Relaxed crystal structures

ScSbS3 (P21/m), relaxed in HSE06+D3:
{"group": "P2_1/m", "cell": {"a": 6.752, "b": 3.7, "c": 8.824, "beta": 90.66}, "sites": [["Sc", "2e", 0.0683, 0.25, 0.1831], ["Sb", "2e", 0.4193, 0.25, 0.8012], ["S", "2e", 0.0967, 0.25, 0.663], ["S", "2e", 0.405, 0.25, 0.3409], ["S", "2e", 0.7878, 0.25, 0.9869]]}

Sc2TiSb2S8 (C2/m), relaxed in HSE06+D3:
{"group": "C2/m", "cell": {"a": 12.21, "b": 7.349, "c": 7.764, "beta": 121.08}, "sites": [["Ti", "2b", 0, 0.5, 0], ["Sc", "4e", 0.25, 0.25, 0], ["Sb", "4i", 0.8051, 0, 0.4266], ["S", "4i", 0.4059, 0, 0.2047], ["S", "4i", 0.9073, 0, 0.2252], ["S", "8j", 0.6473, 0.2383, 0.2151]]}

Ti3Sb2S8 (R-3m), relaxed in HSE06+D3:
{"group": "R-3m", "cell": {"a": 7.011, "c": 20.037}, "sites": [["Ti", "9d", 0.5, 0, 0.5], ["Sb", "6c", 0, 0, 0.3091], ["S", "6c", 0, 0, 0.0989], ["S", "18h", 0.1659, 0.8341, 0.2375]]}

Zr3Sb2S8 (R-3m), relaxed in HSE06+D3:
{"group": "R-3m", "cell": {"a": 7.116, "c": 20.294}, "sites": [["Zr", "9d", 0.5, 0, 0.5], ["Sb", "6c", 0, 0, 0.3134], ["S", "6c", 0, 0, 0.0927], ["S", "18h", 0.1654, 0.8346, 0.4242]]}

Sc2GeSb2S8 (C2/m), relaxed in HSE06+D3:
{"group": "C2/m", "cell": {"a": 12.206, "b": 7.411, "c": 7.714, "beta": 119.95}, "sites": [["Ge", "2b", 0, 0.5, 0], ["Sc", "4e", 0.25, 0.25, 0], ["Sb", "4i", 0.8032, 0, 0.4252], ["S", "4i", 0.4072, 0, 0.2018], ["S", "4i", 0.9045, 0, 0.2194], ["S", "8j", 0.6454, 0.234, 0.2161]]}

Sc2SnSb2S8 (C2/m), relaxed in HSE06+D3:
{"group": "C2/m", "cell": {"a": 12.587, "b": 7.358, "c": 7.932, "beta": 121}, "sites": [["Sn", "2b", 0, 0.5, 0], ["Sc", "4e", 0.25, 0.25, 0], ["Sb", "4i", 0.8106, 0, 0.4219], ["S", "4i", 0.4044, 0, 0.2065], ["S", "4i", 0.9036, 0, 0.2146], ["S", "8j", 0.6582, 0.2425, 0.2248]]}

Sc2Sn3Sb2S12 (C2/m), relaxed in HSE06+D3:
{"group": "C2/m", "cell": {"a": 12.589, "b": 7.319, "c": 21.384, "beta": 112.22}, "sites": [["Sn", "2a", 0, 0, 0], ["Sn", "2b", 0, 0.5, 0], ["Sn", "4e", 0.25, 0.25, 0], ["S", "4i", 0.3814, 0, 0.0731], ["S", "4i", 0.8805, 0, 0.0731], ["S", "8j", 0.6295, 0.2475, 0.0732], ["Sn", "4i", 0.5523, 0, 0.3263], ["Sc", "8j", 0.3039, 0.2498, 0.3286], ["Sb", "4i", 0.818, 0, 0.4729], ["Sb", "4i", 0.2878, 0, 0.1901], ["S", "4i", 0.438, 0, 0.3988], ["S", "4i", 0.6709, 0, 0.2565], ["S", "4i", 0.9344, 0, 0.4027], ["S", "4i", 0.1685, 0, 0.2559], ["S", "8j", 0.6873, 0.2435, 0.4048], ["S", "8j", 0.4176, 0.2471, 0.2496]]}

Sc2Ti3Sb2S12 (C2/m), relaxed in HSE06+D3:
{"group": "C2/m", "cell": {"a": 12.351, "b": 6.994, "c": 19.342, "beta": 102.01}, "sites": [["Ti", "2a", 0, 0, 0], ["Ti", "2c", 0, 0, 0.5], ["Ti", "8j", 0.9752, 0.2449, 0.1439], ["Sc", "4f", 0.25, 0.25, 0.5], ["Sc", "4i", 0.2206, 0, 0.1471], ["Sb", "4i", 0.21, 0, 0.6506], ["Sb", "4i", 0.4402, 0, 0.2941], ["S", "4i", 0.8665, 0, 0.5732], ["S", "4i", 0.357, 0, 0.5818], ["S", "8j", 0.1017, 0.2498, 0.5755], ["S", "4i", 0.0722, 0, 0.2213], ["S", "4i", 0.3716, 0, 0.0778], ["S", "4i", 0.5803, 0, 0.2188], ["S", "8j", 0.336, 0.2569, 0.222], ["S", "4i", 0.8674, 0, 0.0749], ["S", "8j", 0.1031, 0.2484, 0.071]]}

Sc4Sn7Sb4S24 (C2/m), relaxed in HSE06+D3:
{"group": "C2/m", "cell": {"a": 12.593, "b": 7.345, "c": 24.098, "beta": 120.83}, "sites": [["Sn", "2b", 0, 0.5, 0], ["Sn", "4e", 0.25, 0.25, 0], ["Sn", "4i", 0.8134, 0, 0.1484], ["S", "4i", 0.4028, 0, 0.071], ["S", "4i", 0.8995, 0, 0.069], ["S", "8j", 0.6523, 0.2461, 0.0693], ["Sn", "4i", 0.5011, 0, 0.3363], ["Sc", "8j", 0.2508, 0.2494, 0.3354], ["Sb", "4i", 0.8108, 0, 0.474], ["Sb", "4i", 0.1927, 0, 0.1966], ["S", "4i", 0.4046, 0, 0.4041], ["S", "4i", 0.597, 0, 0.2681], ["S", "4i", 0.9042, 0, 0.4058], ["S", "4i", 0.0984, 0, 0.2641], ["S", "8j", 0.6587, 0.2432, 0.4094], ["S", "8j", 0.3434, 0.2414, 0.2615]]}

ScSn2SbS6 (P21/c), relaxed in HSE06+D3:
{"group": "P2_1/c", "cell": {"a": 7.471, "b": 13.345, "c": 8.94, "beta": 90.2}, "sites": [["Sc", "4e", 0.1167, 0.0468, 0.1641], ["Sn", "4e", 0.6307, 0.046, 0.1586], ["Sb", "4e", 0.3732, 0.1609, 0.4617], ["Sn", "4e", 0.8772, 0.1655, 0.4901], ["S", "4e", 0.3777, 0.1117, -0.0081], ["S", "4e", 0.8725, 0.112, -0.0096], ["S", "4e", 0.3777, 0.991, 0.3381], ["S", "4e", 0.8702, 0.9878, 0.3397], ["S", "4e", 0.1284, 0.2156, 0.2953], ["S", "4e", 0.6192, 0.2134, 0.291]]}

ScSn2SbS6 (Pc), relaxed in HSE06+D3:
{"group": "Pc", "cell": {"a": 7.434, "b": 13.332, "c": 8.969, "beta": 90.03}, "sites": [["Sc", "2a", 0.122, 0.7967, 0.164], ["Sc", "2a", 0.6281, 0.7952, 0.1656], ["Sb", "2a", 0.3757, 0.9257, 0.4471], ["Sn", "2a", 0.8756, 0.9192, 0.4745], ["S", "2a", 0.3768, 0.8579, 0.9907], ["S", "2a", 0.8735, 0.8585, 0.9897], ["S", "2a", 0.3749, 0.7451, 0.3438], ["S", "2a", 0.8751, 0.7392, 0.34], ["S", "2a", 0.1272, 0.97, 0.2798], ["S", "2a", 0.6234, 0.9695, 0.2786], ["Sn", "2a", 0.8792, 0.7023, 0.8405], ["Sn", "2a", 0.3717, 0.702, 0.8394], ["Sb", "2a", 0.6244, 0.5892, 0.5294], ["Sn", "2a", 0.1244, 0.5958, 0.4956], ["S", "2a", 0.6247, 0.6341, 0.0056], ["S", "2a", 0.1263, 0.6343, 0.0076], ["S", "2a", 0.625, 0.7592, 0.6616], ["S", "2a", 0.1256, 0.7625, 0.664], ["S", "2a", 0.8727, 0.5379, 0.6975], ["S", "2a", 0.3784, 0.537, 0.6993]]}

ScSn2SbS6 (Pmn21), relaxed in HSE06+D3:
{"group": "Pmn2_1", "cell": {"a": 3.725, "b": 8.842, "c": 13.411}, "sites": [["Sc", "2a", 0, 0.9187, 0.046], ["Sb", "2a", 0, 0.7657, 0.6521], ["S", "2a", 0, 0.2555, 0.6091], ["S", "2a", 0, 0.9012, 0.4889], ["S", "2a", 0, 0.0623, 0.2119], ["Sn", "2a", 0, 0.4042, 0.4495], ["Sn", "2a", 0, 0.2722, 0.8244], ["S", "2a", 0, 0.767, 0.8854], ["S", "2a", 0, 0.4162, 0.0077], ["S", "2a", 0, 0.5307, 0.2829]]}

ScSn2SbS6 (P1), relaxed in HSE06+D3:
{"group": "P1", "cell": {"a": 7.454, "b": 13.341, "c": 8.951, "alpha": 90.09, "beta": 90.07, "gamma": 89.93}, "sites": [["Sc", "1a", 0.1167, 0.0468, 0.1641], ["Sn", "1a", 0.6288, 0.0478, 0.1594], ["Sb", "1a", 0.3717, 0.1705, 0.4591], ["Sn", "1a", 0.8767, 0.1709, 0.4852], ["S", "1a", 0.3756, 0.1115, 0.9922], ["S", "1a", 0.8721, 0.1124, 0.9926], ["S", "1a", 0.3784, 0.9961, 0.3404], ["S", "1a", 0.8692, 0.9913, 0.342], ["S", "1a", 0.127, 0.218, 0.2894], ["S", "1a", 0.6191, 0.2179, 0.2873], ["Sc", "1a", 0.8824, 0.955, 0.8358], ["Sn", "1a", 0.3685, 0.9544, 0.8405], ["Sb", "1a", 0.6263, 0.8436, 0.5348], ["Sn", "1a", 0.122, 0.8419, 0.5084], ["S", "1a", 0.6228, 0.8888, 0.0093], ["S", "1a", 0.1263, 0.8882, 0.0088], ["S", "1a", 0.6207, 0.0122, 0.664], ["S", "1a", 0.1287, 0.0158, 0.6612], ["S", "1a", 0.8705, 0.7877, 0.7011], ["S", "1a", 0.3803, 0.7882, 0.705], ["Sc", "1a", 0.1197, 0.4534, 0.6688], ["Sc", "1a", 0.6276, 0.4567, 0.6699], ["Sb", "1a", 0.3756, 0.3343, 0.9549], ["Sn", "1a", 0.8741, 0.3369, 0.9849], ["S", "1a", 0.3761, 0.3917, 0.4955], ["S", "1a", 0.8714, 0.3923, 0.4927], ["S", "1a", 0.3729, 0.5101, 0.8464], ["S", "1a", 0.8744, 0.5143, 0.843], ["S", "1a", 0.1269, 0.2827, 0.7913], ["S", "1a", 0.6218, 0.2849, 0.7882], ["Sn", "1a", 0.8776, 0.5498, 0.346], ["Sn", "1a", 0.3702, 0.5478, 0.3452], ["Sb", "1a", 0.6218, 0.665, 0.0374], ["Sn", "1a", 0.1226, 0.6616, 1.0024], ["S", "1a", 0.6219, 0.6164, 0.5093], ["S", "1a", 0.1258, 0.6158, 0.5133], ["S", "1a", 0.624, 0.4939, 0.1643], ["S", "1a", 0.1235, 0.491, 0.1678], ["S", "1a", 0.8705, 0.7153, 0.2052], ["S", "1a", 0.3759, 0.7142, 0.208]]}

ScSn2SbS6 (P1), relaxed in rev-vdW-DF2:
{"group": "P1", "cell": {"a": 7.577, "b": 13.512, "c": 9.186, "alpha": 90.14, "beta": 90.1, "gamma": 90}, "sites": [["Sc", "1a", 0.1167, 0.0468, 0.1641], ["Sn", "1a", 0.6297, 0.0485, 0.1591], ["Sb", "1a", 0.3728, 0.1704, 0.4574], ["Sn", "1a", 0.8796, 0.1705, 0.4807], ["S", "1a", 0.3743, 0.1133, 0.9958], ["S", "1a", 0.8753, 0.1136, 0.9956], ["S", "1a", 0.3775, 0.995, 0.3386], ["S", "1a", 0.8725, 0.9903, 0.3393], ["S", "1a", 0.1297, 0.2179, 0.2873], ["S", "1a", 0.6209, 0.219, 0.2873], ["Sc", "1a", 0.8862, 0.9586, 0.8362], ["Sn", "1a", 0.371, 0.9572, 0.8412], ["Sb", "1a", 0.6294, 0.8481, 0.5372], ["Sn", "1a", 0.1229, 0.8458, 0.5135], ["S", "1a", 0.6276, 0.8905, 0.0061], ["S", "1a", 0.1266, 0.8907, 0.0064], ["S", "1a", 0.6254, 0.0168, 0.6663], ["S", "1a", 0.129, 0.0203, 0.6644], ["S", "1a", 0.8717, 0.7915, 0.704], ["S", "1a", 0.3825, 0.7909, 0.7053], ["Sc", "1a", 0.1218, 0.4563, 0.6697], ["Sc", "1a", 0.6303, 0.4589, 0.671], ["Sb", "1a", 0.3779, 0.3381, 0.9519], ["Sn", "1a", 0.8768, 0.341, 0.9807], ["S", "1a", 0.3779, 0.3932, 0.5009], ["S", "1a", 0.8741, 0.3938, 0.4983], ["S", "1a", 0.3759, 0.5142, 0.8432], ["S", "1a", 0.8768, 0.5178, 0.8396], ["S", "1a", 0.1291, 0.2862, 0.7895], ["S", "1a", 0.6239, 0.2877, 0.7867], ["Sn", "1a", 0.8799, 0.5503, 0.3481], ["Sn", "1a", 0.3726, 0.5483, 0.3474], ["Sb", "1a", 0.6244, 0.6648, 0.0408], ["Sn", "1a", 0.125, 0.6621, 0.0081], ["S", "1a", 0.6242, 0.6172, 0.5102], ["S", "1a", 0.1283, 0.6171, 0.5137], ["S", "1a", 0.6261, 0.4926, 0.1665], ["S", "1a", 0.1257, 0.4901, 0.1701], ["S", "1a", 0.8729, 0.7165, 0.2077], ["S", "1a", 0.3789, 0.7154, 0.21]]}

ScSn2SbS6 (P21), relaxed in HSE06+D3:
{"group": "P2_1", "cell": {"a": 7.441, "b": 13.321, "c": 8.96, "beta": 90.01}, "sites": [["Sc", "2a", 0.1209, 0.7983, 0.9188], ["Sc", "2a", 0.6292, 0.797, 0.92], ["Sb", "2a", 0.3755, 0.914, 0.2087], ["Sn", "2a", 0.8751, 0.9093, 0.2368], ["S", "2a", 0.3762, 0.8619, 0.7443], ["S", "2a", 0.8738, 0.8617, 0.7424], ["S", "2a", 0.3748, 0.7396, 0.0935], ["S", "2a", 0.8753, 0.7353, 0.0911], ["S", "2a", 0.1277, 0.9676, 0.0452], ["S", "2a", 0.6222, 0.9672, 0.0435], ["Sn", "2a", 0.8781, 0.704, 0.5954], ["Sn", "2a", 0.3724, 0.7041, 0.594], ["Sb", "2a", 0.6246, 0.5792, 0.2893], ["Sn", "2a", 0.1246, 0.5872, 0.2562], ["S", "2a", 0.6238, 0.6375, 0.7591], ["S", "2a", 0.1265, 0.6373, 0.761], ["S", "2a", 0.6245, 0.7556, 0.4124], ["S", "2a", 0.1261, 0.7601, 0.4158], ["S", "2a", 0.8738, 0.5361, 0.4598], ["S", "2a", 0.3771, 0.5352, 0.4609]]}

ScSn2SbS6 (P-1), relaxed in HSE06+D3:
{"group": "P-1", "cell": {"a": 6.726, "b": 7.562, "c": 8.82, "alpha": 90.32, "beta": 91.04, "gamma": 90.19}, "sites": [["Sc", "2i", 0.0758, 0.1203, 0.1884], ["Sn", "2i", 0.0737, 0.6223, 0.1905], ["Sb", "2i", 0.4304, 0.1252, 0.7999], ["Sn", "2i", 0.4217, 0.6259, 0.8095], ["S", "2i", 0.0948, 0.129, 0.6618], ["S", "2i", 0.0773, 0.6242, 0.6631], ["S", "2i", 0.4068, 0.1166, 0.3408], ["S", "2i", 0.3936, 0.6362, 0.348], ["S", "2i", 0.7892, 0.1229, 0.9897], ["S", "2i", 0.7908, 0.6304, 0.991]]}
